Relaxed structures from a DFT study of an adlayer of CN on Ni(111)

They can include metastable forms and reference structures, such as a clean host or a free molecule. Learned potentials proposed many of the starting structures, and made any amorphous part.

A slab (C7N7Ni64, net moment 37.2 μB), relaxed in rev-vdW-DF2 with the first 32 atoms held:
78
Lattice="9.8909 0 0 -4.9455 8.5658 0 0 0 22.5" pbc="T T F"
Ni 0 0 6
Ni 2.473 0 6
Ni 4.946 0 6
Ni 7.418 0 6
Ni -1.236 2.141 6
Ni 1.236 2.141 6
Ni 3.709 2.141 6
Ni 6.182 2.141 6
Ni -2.473 4.283 6
Ni 0 4.283 6
Ni 2.473 4.283 6
Ni 4.946 4.283 6
Ni -3.709 6.424 6
Ni -1.236 6.424 6
Ni 1.236 6.424 6
Ni 3.709 6.424 6
Ni 0 1.428 8.019
Ni 2.473 1.428 8.019
Ni 4.946 1.428 8.019
Ni 7.418 1.428 8.019
Ni -1.236 3.569 8.019
Ni 1.236 3.569 8.019
Ni 3.709 3.569 8.019
Ni 6.182 3.569 8.019
Ni -2.473 5.71 8.019
Ni 0 5.71 8.019
Ni 2.473 5.71 8.019
Ni 4.946 5.71 8.019
Ni -3.709 7.852 8.019
Ni -1.236 7.852 8.019
Ni 1.236 7.852 8.019
Ni 3.709 7.852 8.019
Ni 1.243 0.697 10.031
Ni 6.181 0.695 10.031
Ni -0.032 2.86 10.028
Ni 2.473 2.856 10.019
Ni 4.954 2.856 10.02
Ni 7.457 2.86 10.028
Ni -1.232 5.028 10.036
Ni 1.239 4.991 10.03
Ni 3.714 4.972 10.022
Ni 6.187 4.99 10.03
Ni 2.469 7.132 9.999
Ni 4.959 7.133 9.998
Ni 3.712 0.686 10.084
Ni 8.658 0.729 10.059
Ni -2.453 7.14 10.075
Ni -0.012 7.141 10.075
Ni 1.211 2.228 11.937
Ni 6.225 2.226 11.938
Ni 3.717 2.151 12.002
Ni -2.402 4.301 12.008
Ni -0.054 4.301 12.007
Ni -3.693 6.403 12.024
Ni 1.235 6.401 12.021
Ni 3.716 6.383 11.959
Ni 2.502 8.474 12.049
Ni 4.931 8.475 12.046
Ni 2.458 0.028 12.223
Ni 4.972 0.027 12.222
Ni 2.484 4.304 12.162
Ni 4.951 4.303 12.161
Ni -1.225 2.158 12.765
C 1.147 0.824 13.313
C 6.276 0.82 13.32
C 1.217 4.997 13.375
C 6.217 4.996 13.375
C -1.234 7.726 13.357
C 3.714 3.502 13.482
C 3.728 7.581 13.454
N 0.402 1.702 13.764
N 7.039 1.69 13.754
N -1.229 6.972 14.28
N 0.547 4.856 14.38
N 6.89 4.853 14.377
N 3.72 2.957 14.541
Ni -1.227 5.159 14.639
N 3.721 7.463 14.635

A slab (C7N7Ni64, net moment 37.2 μB), relaxed in rev-vdW-DF2 with the first 32 atoms held:
78
Lattice="9.8909 0 0 -4.9455 8.5658 0 0 0 22.5" pbc="T T F"
Ni 0 0 6
Ni 2.473 0 6
Ni 4.946 0 6
Ni 7.418 0 6
Ni -1.236 2.141 6
Ni 1.236 2.141 6
Ni 3.709 2.141 6
Ni 6.182 2.141 6
Ni -2.473 4.283 6
Ni 0 4.283 6
Ni 2.473 4.283 6
Ni 4.946 4.283 6
Ni -3.709 6.424 6
Ni -1.236 6.424 6
Ni 1.236 6.424 6
Ni 3.709 6.424 6
Ni 0 1.428 8.019
Ni 2.473 1.428 8.019
Ni 4.946 1.428 8.019
Ni 7.418 1.428 8.019
Ni -1.236 3.569 8.019
Ni 1.236 3.569 8.019
Ni 3.709 3.569 8.019
Ni 6.182 3.569 8.019
Ni -2.473 5.71 8.019
Ni 0 5.71 8.019
Ni 2.473 5.71 8.019
Ni 4.946 5.71 8.019
Ni -3.709 7.852 8.019
Ni -1.236 7.852 8.019
Ni 1.236 7.852 8.019
Ni 3.709 7.852 8.019
Ni 1.243 0.696 10.031
Ni 6.181 0.695 10.031
Ni -0.032 2.859 10.028
Ni 2.474 2.855 10.019
Ni 4.954 2.856 10.02
Ni 7.457 2.859 10.028
Ni -1.232 5.027 10.036
Ni 1.24 4.99 10.03
Ni 3.714 4.971 10.022
Ni 6.187 4.99 10.03
Ni 2.47 7.132 9.999
Ni 4.959 7.133 9.998
Ni 3.712 0.686 10.084
Ni 8.658 0.728 10.06
Ni -2.453 7.14 10.075
Ni -0.012 7.14 10.075
Ni 1.212 2.227 11.937
Ni 6.225 2.225 11.938
Ni 3.717 2.148 12.002
Ni -2.401 4.3 12.007
Ni -0.054 4.3 12.007
Ni -3.692 6.402 12.024
Ni 1.235 6.4 12.021
Ni 3.717 6.382 11.959
Ni 2.502 8.473 12.049
Ni 4.932 8.474 12.046
Ni 2.458 0.026 12.224
Ni 4.973 0.025 12.223
Ni 2.485 4.303 12.161
Ni 4.951 4.302 12.161
Ni -1.224 2.156 12.762
C 1.147 0.822 13.313
C 6.277 0.819 13.32
C 1.218 4.995 13.375
C 6.217 4.994 13.374
C -1.233 7.725 13.358
C 3.712 3.504 13.479
C 3.727 7.58 13.454
N 0.403 1.702 13.764
N 7.04 1.69 13.753
N -1.226 6.969 14.28
N 0.551 4.855 14.38
N 6.893 4.851 14.374
N 3.724 2.945 14.531
Ni -1.224 5.155 14.638
N 3.721 7.46 14.634

A slab (C7N7Ni64, net moment 35.8 μB), relaxed in rev-vdW-DF2 with the first 32 atoms held:
78
Lattice="9.8909 0 0 -4.9455 8.5658 0 0 0 22.5" pbc="T T F"
Ni 0 0 6
Ni 2.473 0 6
Ni 4.946 0 6
Ni 7.418 0 6
Ni -1.236 2.141 6
Ni 1.236 2.141 6
Ni 3.709 2.141 6
Ni 6.182 2.141 6
Ni -2.473 4.283 6
Ni 0 4.283 6
Ni 2.473 4.283 6
Ni 4.946 4.283 6
Ni -3.709 6.424 6
Ni -1.236 6.424 6
Ni 1.236 6.424 6
Ni 3.709 6.424 6
Ni 0 1.428 8.019
Ni 2.473 1.428 8.019
Ni 4.946 1.428 8.019
Ni 7.418 1.428 8.019
Ni -1.236 3.569 8.019
Ni 1.236 3.569 8.019
Ni 3.709 3.569 8.019
Ni 6.182 3.569 8.019
Ni -2.473 5.71 8.019
Ni 0 5.71 8.019
Ni 2.473 5.71 8.019
Ni 4.946 5.71 8.019
Ni -3.709 7.852 8.019
Ni -1.236 7.852 8.019
Ni 1.236 7.852 8.019
Ni 3.709 7.852 8.019
Ni 1.249 0.694 10.047
Ni 3.707 0.705 10.038
Ni 6.173 0.712 10.049
Ni 8.662 0.7 10.022
Ni 0.01 2.85 10.016
Ni 7.419 2.857 10.03
Ni -1.238 5.012 10.037
Ni 1.251 4.992 10.039
Ni 3.71 4.989 10.048
Ni 6.184 4.989 10.02
Ni -2.448 7.126 10.026
Ni -0.007 7.122 10.043
Ni 2.463 7.136 10.014
Ni 4.943 7.142 10.001
Ni 2.483 2.864 10.057
Ni 4.961 2.855 10.055
Ni -3.712 6.452 11.945
Ni 3.771 2.072 12.027
Ni 8.665 2.121 11.998
Ni 1.232 2.166 12.029
Ni -0.043 4.254 11.967
Ni 3.701 6.451 12.016
Ni 0.012 8.525 12.038
Ni 2.453 8.551 12.033
Ni 6.227 2.105 12.141
Ni -2.472 4.318 12.072
Ni 4.949 4.337 12.133
Ni 1.232 6.425 12.053
Ni -2.428 8.504 12.119
Ni 4.954 8.544 12.127
Ni 2.479 4.323 12.238
C -1.05 7.599 13.265
C 1.318 0.697 13.406
C 7.52 2.701 13.435
C 3.707 3.497 13.425
C 1.123 4.992 13.386
C 6.096 5.212 13.384
C 3.605 7.833 13.449
N -1.225 6.788 14.117
N 1.151 1.553 14.229
N 4.052 2.601 14.152
N 0.263 4.687 14.187
N 7.885 3.15 14.499
Ni -1.555 5.007 14.49
N 6.475 5.364 14.53
N 3.437 7.66 14.614

A slab (C7N7Ni64, net moment 37.3 μB), relaxed in rev-vdW-DF2 with the first 32 atoms held:
78
Lattice="9.8909 0 0 -4.9455 8.5658 0 0 0 22.5" pbc="T T F"
Ni 0 0 6
Ni 2.473 0 6
Ni 4.946 0 6
Ni 7.418 0 6
Ni -1.236 2.141 6
Ni 1.236 2.141 6
Ni 3.709 2.141 6
Ni 6.182 2.141 6
Ni -2.473 4.283 6
Ni 0 4.283 6
Ni 2.473 4.283 6
Ni 4.946 4.283 6
Ni -3.709 6.424 6
Ni -1.236 6.424 6
Ni 1.236 6.424 6
Ni 3.709 6.424 6
Ni 0 1.428 8.019
Ni 2.473 1.428 8.019
Ni 4.946 1.428 8.019
Ni 7.418 1.428 8.019
Ni -1.236 3.569 8.019
Ni 1.236 3.569 8.019
Ni 3.709 3.569 8.019
Ni 6.182 3.569 8.019
Ni -2.473 5.71 8.019
Ni 0 5.71 8.019
Ni 2.473 5.71 8.019
Ni 4.946 5.71 8.019
Ni -3.709 7.852 8.019
Ni -1.236 7.852 8.019
Ni 1.236 7.852 8.019
Ni 3.709 7.852 8.019
Ni 1.248 0.702 10.032
Ni 6.185 0.696 10.039
Ni 8.662 0.727 10.047
Ni -0.02 2.856 10.003
Ni 2.471 2.858 10.035
Ni 4.96 2.852 10.026
Ni 7.452 2.859 10.009
Ni -1.233 5.03 10.013
Ni 1.238 4.988 10.038
Ni 3.707 4.972 10.037
Ni 6.179 4.995 10.025
Ni 2.464 7.138 10.025
Ni 4.959 7.136 10.006
Ni 3.715 0.683 10.081
Ni -2.454 7.141 10.078
Ni -0.01 7.141 10.082
Ni 3.711 2.136 11.996
Ni 1.176 2.226 11.953
Ni 6.257 2.208 11.952
Ni -2.417 4.29 11.963
Ni -0.085 4.263 11.979
Ni -3.683 6.393 12.041
Ni 1.246 6.397 12.03
Ni 3.737 6.397 11.975
Ni 4.953 8.512 12.044
Ni 2.528 8.513 12.062
Ni 2.462 0.031 12.228
Ni 4.976 0.023 12.231
Ni 2.486 4.3 12.174
Ni 4.965 4.293 12.156
C 1.181 0.841 13.347
Ni -1.195 2.412 13.255
C 6.248 0.813 13.361
C 6.228 4.953 13.4
C -1.243 7.693 13.351
C 3.822 7.655 13.446
C 3.846 3.456 13.472
C 0.514 4.983 13.655
N 1.693 5.336 13.685
N 7.057 1.624 13.807
N 0.489 1.711 13.875
Ni -1.254 4.971 14.097
N -1.25 6.863 14.207
N 3.701 2.848 14.486
N 6.784 4.822 14.471
N 3.821 7.496 14.622

A slab (C7N7Ni64, net moment 37.3 μB), relaxed in rev-vdW-DF2 with the first 32 atoms held:
78
Lattice="9.8909 0 0 -4.9455 8.5658 0 0 0 22.5" pbc="T T F"
Ni 0 0 6
Ni 2.473 0 6
Ni 4.946 0 6
Ni 7.418 0 6
Ni -1.236 2.141 6
Ni 1.236 2.141 6
Ni 3.709 2.141 6
Ni 6.182 2.141 6
Ni -2.473 4.283 6
Ni 0 4.283 6
Ni 2.473 4.283 6
Ni 4.946 4.283 6
Ni -3.709 6.424 6
Ni -1.236 6.424 6
Ni 1.236 6.424 6
Ni 3.709 6.424 6
Ni 0 1.428 8.019
Ni 2.473 1.428 8.019
Ni 4.946 1.428 8.019
Ni 7.418 1.428 8.019
Ni -1.236 3.569 8.019
Ni 1.236 3.569 8.019
Ni 3.709 3.569 8.019
Ni 6.182 3.569 8.019
Ni -2.473 5.71 8.019
Ni 0 5.71 8.019
Ni 2.473 5.71 8.019
Ni 4.946 5.71 8.019
Ni -3.709 7.852 8.019
Ni -1.236 7.852 8.019
Ni 1.236 7.852 8.019
Ni 3.709 7.852 8.019
Ni 1.243 0.703 10.028
Ni 6.173 0.693 10.044
Ni 8.645 0.717 10.047
Ni -0.018 2.865 10.002
Ni 2.492 2.869 10.009
Ni 4.971 2.852 10.036
Ni -1.241 5.029 10.016
Ni 1.24 4.989 10.037
Ni 3.717 4.977 10.036
Ni 6.182 4.994 10.029
Ni 2.462 7.134 10.024
Ni 4.958 7.131 10.002
Ni 3.704 0.689 10.063
Ni 7.445 2.844 10.055
Ni -2.455 7.143 10.086
Ni -0.011 7.129 10.053
Ni 1.269 2.277 11.913
Ni 3.723 2.137 11.992
Ni 6.246 2.174 12.031
Ni -2.431 4.293 11.991
Ni -0.076 4.319 11.994
Ni 1.239 6.404 12.025
Ni 3.727 6.395 11.979
Ni 6.199 6.391 12.044
Ni 4.916 8.476 12.019
Ni -0.026 8.542 12.133
Ni 2.466 8.523 12.111
Ni 2.426 0.044 12.223
Ni -1.178 2.167 12.189
Ni 2.498 4.325 12.162
Ni 4.968 4.288 12.172
C 1.115 0.875 13.287
C -1.254 7.749 13.347
C 6.136 0.721 13.398
C 6.233 4.962 13.411
C 3.66 7.699 13.445
C 3.834 3.463 13.471
N 0.24 1.693 13.589
C 0.482 5.044 13.687
N 1.676 5.339 13.674
Ni -1.284 5.099 14.146
N 6.424 1.585 14.183
N -1.271 6.974 14.256
N 3.582 2.865 14.47
N 6.772 4.857 14.496
N 3.847 7.443 14.589

A slab (C7N7Ni64, net moment 37.3 μB), relaxed in rev-vdW-DF2 with the first 32 atoms held:
78
Lattice="9.8909 0 0 -4.9455 8.5658 0 0 0 22.5" pbc="T T F"
Ni 0 0 6
Ni 2.473 0 6
Ni 4.946 0 6
Ni 7.418 0 6
Ni -1.236 2.141 6
Ni 1.236 2.141 6
Ni 3.709 2.141 6
Ni 6.182 2.141 6
Ni -2.473 4.283 6
Ni 0 4.283 6
Ni 2.473 4.283 6
Ni 4.946 4.283 6
Ni -3.709 6.424 6
Ni -1.236 6.424 6
Ni 1.236 6.424 6
Ni 3.709 6.424 6
Ni 0 1.428 8.019
Ni 2.473 1.428 8.019
Ni 4.946 1.428 8.019
Ni 7.418 1.428 8.019
Ni -1.236 3.569 8.019
Ni 1.236 3.569 8.019
Ni 3.709 3.569 8.019
Ni 6.182 3.569 8.019
Ni -2.473 5.71 8.019
Ni 0 5.71 8.019
Ni 2.473 5.71 8.019
Ni 4.946 5.71 8.019
Ni -3.709 7.852 8.019
Ni -1.236 7.852 8.019
Ni 1.236 7.852 8.019
Ni 3.709 7.852 8.019
Ni 3.699 0.708 10.021
Ni 6.185 0.738 10.01
Ni 8.678 0.706 10.025
Ni 7.404 2.837 10.007
Ni 0.004 2.868 10.025
Ni 2.477 2.851 10.005
Ni 4.972 2.86 10.041
Ni -1.22 4.988 10.015
Ni 1.244 4.986 10.048
Ni 3.705 4.987 10.04
Ni 6.172 5.004 10.046
Ni 0.006 7.134 9.998
Ni 2.479 7.139 10.016
Ni 1.242 0.684 10.075
Ni -2.49 7.142 10.082
Ni 4.962 7.14 10.098
Ni -2.419 4.241 11.937
Ni 7.391 0.003 11.963
Ni 1.237 2.108 11.988
Ni -1.219 2.168 11.971
Ni 3.722 2.158 11.961
Ni -1.223 6.413 12
Ni 1.245 6.46 12.027
Ni 3.673 6.479 12.042
Ni 0.037 8.549 11.958
Ni 2.458 4.226 12.125
Ni 4.894 4.305 12.097
Ni 0.01 4.298 12.191
Ni 2.553 0.028 12.277
Ni 9.865 0.016 12.284
Ni -3.657 6.353 12.29
C 8.473 0.811 13.373
C 3.975 0.851 13.38
C 6.349 4.707 13.401
C 3.557 5.049 13.426
C 1.22 3.375 13.474
C -0.051 5.9 13.451
C -3.66 7.86 13.62
N 7.773 1.189 14.291
N 4.668 1.252 14.293
N 6.388 3.912 14.318
N 3.528 5.888 14.282
N 1.205 2.947 14.584
N 0.015 6.191 14.602
Ni 6.237 2.116 14.726
N -3.635 7.824 14.809

A slab (C9N9Ni64, net moment 35.1 μB), relaxed in rev-vdW-DF2 with the first 32 atoms held:
82
Lattice="9.8909 0 0 -4.9455 8.5658 0 0 0 22.5" pbc="T T F"
Ni 0 0 6
Ni 2.473 0 6
Ni 4.946 0 6
Ni 7.418 0 6
Ni -1.236 2.141 6
Ni 1.236 2.141 6
Ni 3.709 2.141 6
Ni 6.182 2.141 6
Ni -2.473 4.283 6
Ni 0 4.283 6
Ni 2.473 4.283 6
Ni 4.946 4.283 6
Ni -3.709 6.424 6
Ni -1.236 6.424 6
Ni 1.236 6.424 6
Ni 3.709 6.424 6
Ni 0 1.428 8.019
Ni 2.473 1.428 8.019
Ni 4.946 1.428 8.019
Ni 7.418 1.428 8.019
Ni -1.236 3.569 8.019
Ni 1.236 3.569 8.019
Ni 3.709 3.569 8.019
Ni 6.182 3.569 8.019
Ni -2.473 5.71 8.019
Ni 0 5.71 8.019
Ni 2.473 5.71 8.019
Ni 4.946 5.71 8.019
Ni -3.709 7.852 8.019
Ni -1.236 7.852 8.019
Ni 1.236 7.852 8.019
Ni 3.709 7.852 8.019
Ni 1.216 0.71 10.014
Ni 8.675 0.702 9.986
Ni 0.008 2.845 9.951
Ni 2.505 2.839 10.021
Ni 7.387 2.829 10.02
Ni -1.245 4.983 9.956
Ni 1.249 4.997 9.97
Ni 2.502 7.127 10.02
Ni -2.51 7.16 10.03
Ni -0.006 7.162 10.004
Ni 3.733 0.716 10.126
Ni 6.177 0.702 10.128
Ni 4.948 2.818 10.105
Ni 3.741 5.005 10.062
Ni 6.178 5.026 10.054
Ni 4.932 7.143 10.247
Ni -1.16 2.16 11.917
Ni 1.199 2.183 11.942
Ni -0.006 4.255 11.92
Ni 2.415 4.28 11.949
Ni -1.257 6.306 11.889
Ni 1.182 6.343 11.916
Ni 2.365 0.084 12.042
Ni -2.421 4.246 11.967
Ni 2.669 8.522 12.003
Ni 5.037 4.218 12.075
Ni -3.676 6.419 12.37
Ni 6.266 2.059 12.45
Ni 3.681 6.322 12.634
Ni -0.042 8.446 12.589
Ni 3.686 2.167 12.769
Ni 0.064 0.408 13.323
C 2.158 7.282 13.322
C -1.595 7.619 13.283
C 7.782 1.339 13.383
C 3.677 3.92 13.397
C 6.386 3.906 13.512
C 1.746 1.237 13.565
C 0.032 4.158 13.714
N -2.111 6.598 13.738
C 5.071 6.976 13.801
N 1.053 7.184 13.843
C 5.087 1.331 13.929
N 3.166 4.858 13.992
N 8.55 1.32 14.331
N 2.391 1.82 14.409
N 6.5 4.064 14.682
N 0.065 4.121 14.887
N 5.118 7.505 14.877
N 5.245 1.26 15.103

A slab (C9N9Ni64, net moment 34.5 μB), relaxed in rev-vdW-DF2 with the first 32 atoms held:
82
Lattice="9.8909 0 0 -4.9455 8.5658 0 0 0 22.5" pbc="T T F"
Ni 0 0 6
Ni 2.473 0 6
Ni 4.946 0 6
Ni 7.418 0 6
Ni -1.236 2.141 6
Ni 1.236 2.141 6
Ni 3.709 2.141 6
Ni 6.182 2.141 6
Ni -2.473 4.283 6
Ni 0 4.283 6
Ni 2.473 4.283 6
Ni 4.946 4.283 6
Ni -3.709 6.424 6
Ni -1.236 6.424 6
Ni 1.236 6.424 6
Ni 3.709 6.424 6
Ni 0 1.428 8.019
Ni 2.473 1.428 8.019
Ni 4.946 1.428 8.019
Ni 7.418 1.428 8.019
Ni -1.236 3.569 8.019
Ni 1.236 3.569 8.019
Ni 3.709 3.569 8.019
Ni 6.182 3.569 8.019
Ni -2.473 5.71 8.019
Ni 0 5.71 8.019
Ni 2.473 5.71 8.019
Ni 4.946 5.71 8.019
Ni -3.709 7.852 8.019
Ni -1.236 7.852 8.019
Ni 1.236 7.852 8.019
Ni 3.709 7.852 8.019
Ni 1.234 0.69 10.024
Ni 7.395 2.833 10.01
Ni 0.001 2.853 9.995
Ni 2.5 2.852 10.024
Ni -1.234 4.985 9.967
Ni 1.246 5.001 9.995
Ni 3.734 5.021 10.038
Ni 6.172 5.007 10.032
Ni -2.483 7.108 9.992
Ni 2.495 7.149 10.046
Ni 0.008 7.166 10.008
Ni 3.718 0.731 10.062
Ni 6.186 0.713 10.099
Ni 8.671 0.694 10.063
Ni 4.928 2.851 10.098
Ni 4.965 7.138 10.113
Ni 1.203 2.224 11.938
Ni -2.437 4.3 11.928
Ni -1.211 6.358 11.922
Ni -1.237 2.164 11.993
Ni 0.028 4.287 11.989
Ni 2.475 4.33 11.972
Ni 1.235 6.418 11.983
Ni -2.463 8.442 11.966
Ni 4.964 4.338 12.105
Ni 7.447 0.005 12.192
Ni 6.162 2.159 12.191
Ni 3.733 6.439 12.209
Ni -0.03 8.554 12.194
Ni -4.897 8.556 12.387
Ni 3.619 2.187 12.524
C 1.485 0.828 13.271
C 5.201 6.843 13.349
C 6.4 3.618 13.381
C -1.246 7.632 13.364
C 8.487 0.986 13.536
C 3.59 4.162 13.518
C 2.234 7.116 13.487
C 5.175 1.278 13.634
C -0.303 4.512 13.734
N 2.069 1.774 13.793
N 5.909 6.47 14.224
N 6.653 4.026 14.487
N -1.523 7.259 14.478
N 1.955 6.889 14.619
N 8.596 1.302 14.676
N 3.52 4.269 14.696
Ni -2.429 5.662 14.749
N 5.175 1.27 14.822
N -0.754 4.774 14.797

A slab (C9N9Ni64, net moment 36.4 μB), relaxed in rev-vdW-DF2 with the first 32 atoms held:
82
Lattice="9.8909 0 0 -4.9455 8.5658 0 0 0 22.5" pbc="T T F"
Ni 0 0 6
Ni 2.473 0 6
Ni 4.946 0 6
Ni 7.418 0 6
Ni -1.236 2.141 6
Ni 1.236 2.141 6
Ni 3.709 2.141 6
Ni 6.182 2.141 6
Ni -2.473 4.283 6
Ni 0 4.283 6
Ni 2.473 4.283 6
Ni 4.946 4.283 6
Ni -3.709 6.424 6
Ni -1.236 6.424 6
Ni 1.236 6.424 6
Ni 3.709 6.424 6
Ni 0 1.428 8.019
Ni 2.473 1.428 8.019
Ni 4.946 1.428 8.019
Ni 7.418 1.428 8.019
Ni -1.236 3.569 8.019
Ni 1.236 3.569 8.019
Ni 3.709 3.569 8.019
Ni 6.182 3.569 8.019
Ni -2.473 5.71 8.019
Ni 0 5.71 8.019
Ni 2.473 5.71 8.019
Ni 4.946 5.71 8.019
Ni -3.709 7.852 8.019
Ni -1.236 7.852 8.019
Ni 1.236 7.852 8.019
Ni 3.709 7.852 8.019
Ni 1.23 0.698 10.017
Ni 8.671 0.694 10.021
Ni 2.506 2.84 10.032
Ni 7.393 2.84 10.016
Ni 0.012 2.852 9.983
Ni -1.229 4.99 9.991
Ni 1.252 4.99 9.992
Ni -2.485 7.144 10.018
Ni 2.487 7.145 10.026
Ni 0.005 7.164 10.009
Ni 3.722 0.715 10.075
Ni 6.176 0.716 10.081
Ni 4.947 2.827 10.131
Ni 3.731 5.003 10.06
Ni 6.164 5.002 10.054
Ni 4.95 7.141 10.072
Ni -1.199 2.143 11.921
Ni 1.18 2.138 11.941
Ni -1.203 6.4 11.923
Ni -2.435 4.282 11.968
Ni 0.012 4.254 11.997
Ni 2.458 4.285 11.994
Ni 1.22 6.419 11.952
Ni -2.493 8.554 12.003
Ni 7.424 -0.001 12.053
Ni 4.952 4.274 12.182
Ni 3.693 6.464 12.179
Ni 6.147 6.451 12.176
Ni 3.728 2.094 12.338
Ni 6.248 2.114 12.372
C 5.009 1.089 13.432
N 2.193 1.375 13.376
C 7.793 1.368 13.402
N -2.366 7.038 13.361
C 2.332 7.078 13.387
C 3.59 3.944 13.536
C 6.343 3.938 13.524
C 4.891 6.98 13.537
C 0.091 4.662 13.733
N 5.008 0.282 14.302
C -1.624 7.021 14.306
C 1.507 1.33 14.38
N 8.299 1.356 14.505
N 1.968 7.065 14.542
N 4.946 7.519 14.601
N 3.31 3.983 14.687
N 6.662 4.116 14.653
N 0.117 5.174 14.804
Ni 0.111 7.076 14.776
Ni -0.009 0.719 15.134

A slab (C9N9Ni64, net moment 34.7 μB), relaxed in rev-vdW-DF2 with the first 32 atoms held:
82
Lattice="9.8909 0 0 -4.9455 8.5658 0 0 0 22.5" pbc="T T F"
Ni 0 0 6
Ni 2.473 0 6
Ni 4.946 0 6
Ni 7.418 0 6
Ni -1.236 2.141 6
Ni 1.236 2.141 6
Ni 3.709 2.141 6
Ni 6.182 2.141 6
Ni -2.473 4.283 6
Ni 0 4.283 6
Ni 2.473 4.283 6
Ni 4.946 4.283 6
Ni -3.709 6.424 6
Ni -1.236 6.424 6
Ni 1.236 6.424 6
Ni 3.709 6.424 6
Ni 0 1.428 8.019
Ni 2.473 1.428 8.019
Ni 4.946 1.428 8.019
Ni 7.418 1.428 8.019
Ni -1.236 3.569 8.019
Ni 1.236 3.569 8.019
Ni 3.709 3.569 8.019
Ni 6.182 3.569 8.019
Ni -2.473 5.71 8.019
Ni 0 5.71 8.019
Ni 2.473 5.71 8.019
Ni 4.946 5.71 8.019
Ni -3.709 7.852 8.019
Ni -1.236 7.852 8.019
Ni 1.236 7.852 8.019
Ni 3.709 7.852 8.019
Ni 1.214 0.676 10.02
Ni 8.686 0.668 10.008
Ni 0.003 2.841 9.98
Ni 2.505 2.85 10.018
Ni 7.39 2.83 10.012
Ni -1.243 5.005 9.951
Ni 1.24 5.022 9.964
Ni 3.744 5.03 10.008
Ni 6.17 5.028 10.002
Ni -2.517 7.131 9.999
Ni 2.515 7.123 10
Ni -0.011 7.184 10.01
Ni 3.722 0.721 10.154
Ni 6.191 0.705 10.184
Ni 4.952 2.825 10.152
Ni 4.952 7.108 10.672
Ni -1.192 2.185 11.93
Ni 1.208 2.212 11.937
Ni -2.426 4.326 11.904
Ni -0.006 4.305 11.916
Ni 2.445 4.375 11.903
Ni -1.265 6.378 11.918
Ni 1.185 6.396 11.935
Ni 5.001 4.416 12.027
Ni -2.601 8.448 12.017
Ni 2.717 8.384 12.015
Ni 6.245 2.226 12.54
Ni 3.655 2.287 12.548
Ni -0.084 8.539 12.535
Ni 5.018 8.428 12.945
Ni 3.766 6.28 13.148
C 1.477 0.944 13.429
C 8.531 0.911 13.429
C 6.323 4.043 13.411
C 3.632 4.068 13.387
Ni -3.517 6.273 13.387
C -1.594 7.581 13.407
C 2.193 7.144 13.469
C -0.017 4.317 13.714
N 7.786 1.804 13.793
N 2.088 1.926 13.821
N 1.045 7.412 13.775
C 4.929 1.477 13.855
N 3.323 4.714 14.37
N -1.942 7.005 14.417
N 6.54 4.592 14.473
C 4.969 7.149 14.498
N -0.005 4.294 14.889
N 4.92 1.495 15.041
N 4.877 7.35 15.664

A slab (C10N10Ni64, net moment 34.2 μB), relaxed in rev-vdW-DF2 with the first 32 atoms held:
84
Lattice="9.8909 0 0 -4.9455 8.5658 0 0 0 22.5" pbc="T T F"
Ni 0 0 6
Ni 2.473 0 6
Ni 4.946 0 6
Ni 7.418 0 6
Ni -1.236 2.141 6
Ni 1.236 2.141 6
Ni 3.709 2.141 6
Ni 6.182 2.141 6
Ni -2.473 4.283 6
Ni 0 4.283 6
Ni 2.473 4.283 6
Ni 4.946 4.283 6
Ni -3.709 6.424 6
Ni -1.236 6.424 6
Ni 1.236 6.424 6
Ni 3.709 6.424 6
Ni 0 1.428 8.019
Ni 2.473 1.428 8.019
Ni 4.946 1.428 8.019
Ni 7.418 1.428 8.019
Ni -1.236 3.569 8.019
Ni 1.236 3.569 8.019
Ni 3.709 3.569 8.019
Ni 6.182 3.569 8.019
Ni -2.473 5.71 8.019
Ni 0 5.71 8.019
Ni 2.473 5.71 8.019
Ni 4.946 5.71 8.019
Ni -3.709 7.852 8.019
Ni -1.236 7.852 8.019
Ni 1.236 7.852 8.019
Ni 3.709 7.852 8.019
Ni 1.286 0.734 9.986
Ni 3.739 0.691 10.043
Ni 8.634 0.737 10.018
Ni 2.482 2.839 10.007
Ni 4.976 2.84 10.009
Ni 1.226 4.984 10.014
Ni 3.709 4.965 9.983
Ni 2.457 7.153 9.992
Ni 4.949 7.15 10.004
Ni 6.189 0.696 10.11
Ni 0.002 2.849 10.068
Ni 7.429 2.863 10.067
Ni -1.239 5.002 10.078
Ni 6.189 5.011 10.051
Ni -2.48 7.131 10.063
Ni -0.022 7.14 10.058
Ni 0.092 0.14 11.9
Ni 3.619 6.282 11.903
Ni 3.748 2.113 11.985
Ni 2.478 4.235 12.032
Ni 4.916 4.242 12.034
Ni 1.223 6.408 11.967
Ni 2.532 0.015 12.096
Ni 6.207 2.113 12.119
Ni 1.298 2.16 12.131
Ni 0.023 4.31 12.131
Ni 7.369 4.313 12.128
Ni -1.216 2.176 12.207
Ni -1.272 6.446 12.212
Ni 6.101 6.493 12.181
Ni 2.54 8.521 12.162
Ni 0.042 8.561 12.391
C 4.697 7.33 13.102
C 3.65 4.817 13.435
C 3.547 0.93 13.513
C 0.133 1.283 13.472
C 1.409 3.635 13.476
C 6.014 3.584 13.452
C -1.263 3.77 13.491
C 0.114 6.854 13.508
N 3.55 7.489 13.542
C 6.508 0.861 13.584
C -2.549 6.659 13.641
N 0.604 6.548 14.549
N 0.135 1.087 14.644
N 5.934 3.583 14.641
N 3.717 5.014 14.606
N 3.414 1.183 14.666
N 1.421 3.602 14.667
N -1.268 3.897 14.675
N 6.648 0.854 14.761
N -2.781 6.746 14.799
